Relaxed structures from a DFT study of Mg on C's site in SiC (P63mc); 4H polytype, quasi-cubic (k) C site, Mg relaxed off the site

They can include metastable forms, forms that only their symmetry keeps from distorting, and reference structures, such as a clean host or a free molecule. Many lattices were held, and may come from another functional.

A supercell with the defect (35 C, 1 Mg and 36 Si atoms, charge +2, net moment 2 μB), relaxed in r2SCAN:
72
Lattice="9.228 0 0 4.614 7.9917 0 0 0 10.0714" pbc="T T T"
Si 4.614 2.665 0.017
Si 7.7 2.681 0.006
Si 10.757 2.681 0.006
Si 6.171 5.328 0.006
Si 9.228 5.328 0.003
Si 12.285 5.328 0.006
Si 7.7 7.975 0.006
Si 10.756 7.976 0.006
Mg 0 0.001 1.123
C 3.097 0.007 1.889
C 6.131 0.007 1.888
C 1.554 2.679 1.888
C 4.614 2.665 1.893
C 7.674 2.68 1.889
C 3.071 5.307 1.889
C 6.156 5.307 1.888
C 9.228 5.328 1.881
Si 3.082 1.78 2.522
Si 6.146 1.78 2.522
Si 4.614 4.433 2.522
Si 7.692 4.442 2.51
Si 10.763 4.442 2.51
Si 9.228 7.101 2.51
Si 9.228 1.912 2.614
Si 6.27 7.036 2.614
Si 12.186 7.037 2.614
C 3.075 1.776 4.414
C 6.153 1.776 4.414
C 4.614 4.441 4.414
C 7.693 4.443 4.398
C 10.762 4.442 4.398
C 9.228 7.1 4.398
C 9.228 1.791 4.479
C 6.165 7.097 4.479
C 12.291 7.097 4.479
Si 0 0.001 5.015
Si 3.101 0.005 5.031
Si 6.127 0.006 5.031
Si 1.555 2.684 5.031
Si 4.614 2.665 5.033
Si 7.673 2.684 5.031
Si 3.068 5.304 5.031
Si 6.16 5.304 5.031
Si 9.228 5.328 5.025
C 4.614 2.665 6.927
C 7.682 2.696 6.91
C 10.775 2.695 6.911
C 6.174 5.306 6.911
C 9.228 5.328 6.915
C 12.281 5.306 6.91
C 7.721 7.984 6.91
C 10.735 7.985 6.911
C 0 0.001 7.022
Si 1.671 0.965 7.483
Si 7.557 0.966 7.483
Si 4.614 6.063 7.483
Si 4.614 0.898 7.568
Si 3.084 3.548 7.568
Si 6.144 3.548 7.568
Si 9.228 3.564 7.555
Si 7.7 6.21 7.555
Si 10.756 6.211 7.555
Si 0 0.001 8.927
C 1.544 0.892 9.41
C 7.684 0.892 9.41
C 9.228 3.554 9.443
C 4.614 6.21 9.41
C 7.691 6.216 9.443
C 10.765 6.216 9.443
C 4.614 0.889 9.455
C 3.077 3.552 9.455
C 6.152 3.552 9.455

A supercell with the defect (127 C, 1 Mg and 128 Si atoms, charge +2, net moment 2 μB), relaxed in r2SCAN:
256
Lattice="12.304 0 0 6.152 10.6556 0 0 0 20.1428" pbc="T T T"
Si 4.615 2.664 0.007
Si 7.688 2.664 0.008
Si 10.77 2.687 0.005
Si 13.836 2.687 0.003
Si 6.151 5.325 0.008
Si 9.23 5.329 0.009
Si 12.303 5.336 0.006
Si 15.377 5.328 0.007
Si 7.712 7.983 0.005
Si 10.773 7.987 0.006
Si 13.834 7.987 0.007
Si 16.895 7.983 0.005
Si 9.245 10.639 0.003
Si 15.361 10.64 0.004
Si 12.303 10.652 0.006
Mg 18.452 10.652 1.137
C 3.117 0.007 1.885
C 6.151 0.002 1.886
C 9.185 0.008 1.887
C 1.564 2.695 1.885
C 4.617 2.666 1.889
C 7.688 2.666 1.89
C 10.743 2.694 1.887
C 3.077 5.326 1.887
C 6.153 5.326 1.89
C 9.227 5.327 1.888
C 12.303 5.328 1.889
C 4.599 7.952 1.887
C 7.705 7.957 1.887
C 10.766 7.99 1.89
C 13.84 7.99 1.89
Si 3.087 1.783 2.532
Si 6.153 1.778 2.526
Si 9.22 1.783 2.533
Si 4.616 4.44 2.526
Si 7.691 4.441 2.526
Si 10.756 4.459 2.527
Si 13.851 4.46 2.528
Si 6.154 7.094 2.533
Si 9.239 7.086 2.527
Si 12.304 7.104 2.526
Si 15.368 7.086 2.529
Si 10.789 9.765 2.529
Si 13.82 9.765 2.529
Si 12.307 1.934 2.61
Si 7.829 9.692 2.61
Si 16.779 9.688 2.61
C 3.076 1.777 4.42
C 6.154 1.778 4.416
C 9.231 1.777 4.421
C 4.616 4.441 4.416
C 7.692 4.441 4.416
C 10.766 4.443 4.416
C 13.845 4.443 4.417
C 6.154 7.107 4.421
C 9.23 7.103 4.416
C 12.306 7.105 4.415
C 15.381 7.103 4.417
C 10.77 9.77 4.417
C 13.841 9.77 4.417
C 12.305 1.795 4.459
C 7.707 9.76 4.459
C 16.904 9.76 4.46
Si 0 0 5.042
Si 6.153 0.003 5.047
Si 4.617 2.666 5.045
Si 7.689 2.666 5.045
Si 3.079 5.327 5.047
Si 6.153 5.326 5.045
Si 9.227 5.327 5.046
Si 12.304 5.329 5.044
Si 10.767 7.992 5.044
Si 13.842 7.992 5.045
Si 3.091 0.005 5.063
Si 9.214 0.005 5.063
Si 1.55 2.674 5.063
Si 10.756 2.675 5.063
Si 4.611 7.978 5.063
Si 7.694 7.978 5.063
C 0 0 6.928
C 3.08 0.002 6.939
C 6.152 0.001 6.93
C 9.224 0.002 6.939
C 1.542 2.666 6.939
C 4.614 2.664 6.929
C 7.69 2.664 6.929
C 10.762 2.666 6.939
C 3.077 5.327 6.93
C 6.152 5.327 6.929
C 9.227 5.327 6.93
C 12.304 5.328 6.927
C 4.614 7.987 6.939
C 7.69 7.987 6.939
C 10.766 7.992 6.927
C 13.842 7.992 6.927
Si 1.537 0.887 7.563
Si 4.616 0.889 7.564
Si 7.687 0.889 7.564
Si 10.765 0.887 7.563
Si 3.078 3.552 7.564
Si 6.151 3.551 7.559
Si 9.224 3.552 7.564
Si 12.303 3.553 7.562
Si 4.614 6.212 7.564
Si 7.689 6.212 7.564
Si 10.765 6.215 7.557
Si 13.841 6.215 7.557
Si 6.151 8.878 7.563
Si 9.229 8.878 7.562
Si 12.303 8.879 7.557
Si 15.377 8.878 7.562
C 10.764 6.214 9.449
C 13.84 6.214 9.449
C 12.302 8.878 9.449
C 1.535 0.886 9.455
C 4.612 0.887 9.455
C 7.688 0.887 9.455
C 10.765 0.886 9.455
C 3.075 3.55 9.455
C 9.225 3.55 9.455
C 6.15 3.55 9.451
C 12.302 3.55 9.453
C 4.613 6.213 9.455
C 7.687 6.213 9.455
C 6.15 8.878 9.455
C 9.226 8.878 9.453
C 15.378 8.878 9.453
Si -0.001 -0.001 10.072
Si 6.151 -0.001 10.07
Si 4.614 2.664 10.072
Si 7.688 2.664 10.072
Si 10.765 2.663 10.072
Si 13.84 2.663 10.072
Si 3.075 5.327 10.07
Si 6.151 5.325 10.072
Si 9.227 5.327 10.07
Si 12.303 5.328 10.068
Si 4.612 7.991 10.072
Si 7.69 7.991 10.072
Si 10.766 7.99 10.068
Si 13.84 7.99 10.068
Si 9.227 10.654 10.072
Si 15.379 10.654 10.072
C 0 0 11.966
C 6.152 0 11.958
C 9.229 -0.001 11.965
C 4.615 2.664 11.96
C 7.689 2.664 11.96
C 10.767 2.664 11.964
C 13.841 2.664 11.965
C 3.076 5.328 11.958
C 6.152 5.326 11.96
C 9.228 5.327 11.958
C 12.304 5.329 11.956
C 4.614 7.993 11.965
C 7.69 7.993 11.964
C 10.767 7.991 11.956
C 13.841 7.991 11.956
C 9.227 10.654 11.965
Si 3.08 1.778 12.58
Si 6.153 1.776 12.584
Si 9.226 1.778 12.58
Si 12.305 1.775 12.584
Si 4.615 4.441 12.584
Si 7.691 4.441 12.584
Si 10.767 4.445 12.578
Si 13.842 4.445 12.578
Si 6.153 7.101 12.58
Si 9.233 7.103 12.578
Si 12.305 7.105 12.581
Si 15.377 7.103 12.578
Si 7.69 9.769 12.584
Si 10.77 9.766 12.578
Si 13.84 9.766 12.578
Si 16.92 9.769 12.584
C 3.08 1.779 14.478
C 6.154 1.777 14.482
C 9.228 1.78 14.479
C 12.306 1.776 14.5
C 4.616 4.442 14.482
C 7.693 4.442 14.481
C 10.769 4.448 14.474
C 13.843 4.448 14.474
C 6.154 7.102 14.479
C 9.237 7.103 14.474
C 12.306 7.106 14.479
C 15.376 7.104 14.474
C 7.69 9.77 14.5
C 10.773 9.765 14.474
C 13.84 9.765 14.474
C 16.922 9.77 14.5
Si 0.001 0.001 15.08
Si 3.094 0.001 15.077
Si 6.153 0.001 15.095
Si 9.212 0.002 15.077
Si 1.548 2.68 15.077
Si 4.619 2.667 15.098
Si 7.687 2.667 15.098
Si 10.758 2.68 15.077
Si 3.077 5.329 15.095
Si 6.153 5.324 15.098
Si 9.229 5.329 15.095
Si 12.305 5.333 15.096
Si 4.607 7.978 15.077
Si 7.7 7.977 15.077
Si 10.771 7.991 15.096
Si 13.84 7.991 15.096
C 4.616 2.665 16.991
C 7.689 2.666 16.991
C 10.758 2.698 16.968
C 13.851 2.698 16.968
C 6.153 5.326 16.991
C 9.232 5.33 16.988
C 12.305 5.332 16.989
C 15.377 5.33 16.988
C 7.715 7.968 16.969
C 10.77 7.991 16.989
C 13.841 7.991 16.989
C 16.895 7.968 16.969
C 9.261 10.647 16.968
C 15.348 10.648 16.969
C 12.305 10.652 16.988
C 0.001 0.001 17.094
Si 1.676 0.968 17.547
Si 10.627 0.97 17.548
Si 6.153 8.718 17.549
Si 4.637 0.893 17.622
Si 7.666 0.894 17.623
Si 3.092 3.569 17.622
Si 6.151 3.551 17.626
Si 9.21 3.569 17.623
Si 12.304 3.569 17.619
Si 4.607 6.192 17.623
Si 7.696 6.192 17.623
Si 10.767 6.216 17.625
Si 13.841 6.217 17.625
Si 9.242 8.871 17.619
Si 12.304 8.878 17.624
Si 15.366 8.872 17.619
Si -0.001 -0.001 18.999
C 1.544 0.891 19.477
C 4.611 0.887 19.515
C 7.69 0.887 19.515
C 10.757 0.891 19.479
C 3.074 3.549 19.515
C 9.227 3.549 19.515
C 6.15 3.55 19.519
C 12.302 3.553 19.512
C 4.613 6.215 19.515
C 7.687 6.215 19.516
C 10.764 6.214 19.518
C 13.841 6.214 19.517
C 6.151 8.869 19.48
C 9.228 8.877 19.512
C 12.302 8.879 19.517
C 15.377 8.877 19.513

A supercell with the defect (35 C, 1 Mg and 36 Si atoms, charge +2, net moment 2 μB), relaxed in HSE06 with r2SCAN's correction to the forces for the k-mesh:
72
Lattice="9.2062 0 0 4.6031 7.9728 0 0 0 10.0483" pbc="T T T"
Si 4.6 2.655 0.019
Si 7.678 2.671 0.008
Si 10.728 2.671 0.008
Si 6.153 5.313 0.007
Si 9.203 5.313 0.004
Si 12.253 5.314 0.008
Si 7.678 7.954 0.008
Si 10.729 7.954 0.008
Mg 0.002 0.001 1.128
C 3.089 0.005 1.887
C 6.118 0.006 1.886
C 1.55 2.671 1.886
C 4.603 2.657 1.892
C 7.656 2.672 1.887
C 3.064 5.295 1.887
C 6.142 5.294 1.886
C 9.206 5.315 1.879
Si 3.077 1.777 2.519
Si 6.134 1.777 2.519
Si 4.605 4.424 2.519
Si 7.677 4.433 2.507
Si 10.74 4.433 2.506
Si 9.209 7.086 2.506
Si 9.208 1.915 2.614
Si 6.262 7.017 2.614
Si 12.157 7.019 2.613
C 3.074 1.777 4.406
C 6.144 1.777 4.406
C 4.609 4.436 4.406
C 7.682 4.438 4.389
C 10.743 4.438 4.389
C 9.213 7.088 4.389
C 9.213 1.792 4.473
C 6.156 7.086 4.473
C 12.269 7.086 4.473
Si 0.003 0.003 5.011
Si 3.098 0.008 5.021
Si 6.115 0.008 5.021
Si 1.554 2.681 5.022
Si 4.606 2.661 5.024
Si 7.658 2.681 5.021
Si 3.063 5.294 5.021
Si 6.149 5.294 5.022
Si 9.209 5.319 5.015
C 4.604 2.658 6.914
C 7.665 2.69 6.896
C 10.75 2.69 6.897
C 6.162 5.292 6.897
C 9.207 5.315 6.902
C 12.252 5.292 6.896
C 7.705 7.964 6.896
C 10.71 7.964 6.897
C 0.001 0 7.01
Si 1.666 0.96 7.466
Si 7.537 0.961 7.466
Si 9.204 3.553 7.54
Si 4.601 6.045 7.466
Si 7.68 6.193 7.54
Si 10.728 6.193 7.54
Si 4.601 0.893 7.554
Si 3.075 3.537 7.554
Si 6.128 3.536 7.554
Si 13.806 7.971 8.912
C 1.534 0.884 9.39
C 4.597 0.881 9.436
C 7.66 0.884 9.389
C 3.063 3.538 9.436
C 6.131 3.538 9.436
C 9.2 3.539 9.423
C 4.597 6.189 9.389
C 7.667 6.195 9.423
C 10.733 6.195 9.423

A supercell with the defect (35 C, 1 Mg and 36 Si atoms, charge +2, net moment 2 μB), relaxed in PBEsol with r2SCAN's correction to the forces for the k-mesh:
72
Lattice="9.2371 0 0 4.6185 7.9995 0 0 0 10.0796" pbc="T T T"
Si 4.614 2.664 0.02
Si 7.703 2.68 0.007
Si 10.763 2.68 0.007
Si 6.173 5.331 0.007
Si 9.234 5.331 0.003
Si 12.295 5.332 0.007
Si 7.702 7.981 0.007
Si 10.765 7.982 0.007
Mg 0.01 0.001 1.137
C 3.096 0.004 1.893
C 6.141 0.007 1.89
C 1.554 2.678 1.89
C 4.618 2.665 1.898
C 7.681 2.68 1.891
C 3.077 5.313 1.892
C 6.161 5.311 1.891
C 9.238 5.333 1.883
Si 3.087 1.782 2.527
Si 6.154 1.783 2.526
Si 4.621 4.438 2.527
Si 7.704 4.449 2.513
Si 10.776 4.448 2.513
Si 9.241 7.109 2.513
Si 9.236 1.927 2.627
Si 6.287 7.034 2.631
Si 12.195 7.041 2.625
C 3.085 1.783 4.42
C 6.165 1.784 4.419
C 4.626 4.451 4.42
C 7.709 4.453 4.401
C 10.78 4.453 4.401
C 9.245 7.112 4.401
C 9.244 1.799 4.49
C 6.178 7.109 4.492
C 12.313 7.111 4.488
Si 0.005 0.005 5.032
Si 3.11 0.008 5.037
Si 6.136 0.009 5.036
Si 1.561 2.691 5.037
Si 4.622 2.67 5.039
Si 7.683 2.692 5.037
Si 3.074 5.312 5.036
Si 6.171 5.311 5.038
Si 9.241 5.337 5.03
C 4.619 2.666 6.935
C 7.69 2.701 6.917
C 10.786 2.7 6.918
C 6.184 5.308 6.918
C 9.238 5.333 6.922
C 12.291 5.309 6.917
C 7.732 7.989 6.918
C 10.744 7.99 6.917
C 0 0 7.028
Si 1.671 0.963 7.488
Si 7.561 0.965 7.486
Si 4.616 6.065 7.487
Si 4.616 0.896 7.579
Si 3.086 3.548 7.579
Si 6.147 3.547 7.579
Si 9.235 3.565 7.564
Si 7.706 6.213 7.564
Si 10.764 6.214 7.564
Si 13.85 7.998 8.94
C 1.539 0.887 9.42
C 7.683 0.889 9.418
C 4.612 6.209 9.419
C 4.611 0.884 9.467
C 3.073 3.55 9.467
C 6.15 3.549 9.467
C 9.23 3.551 9.452
C 7.692 6.216 9.452
C 10.769 6.216 9.452
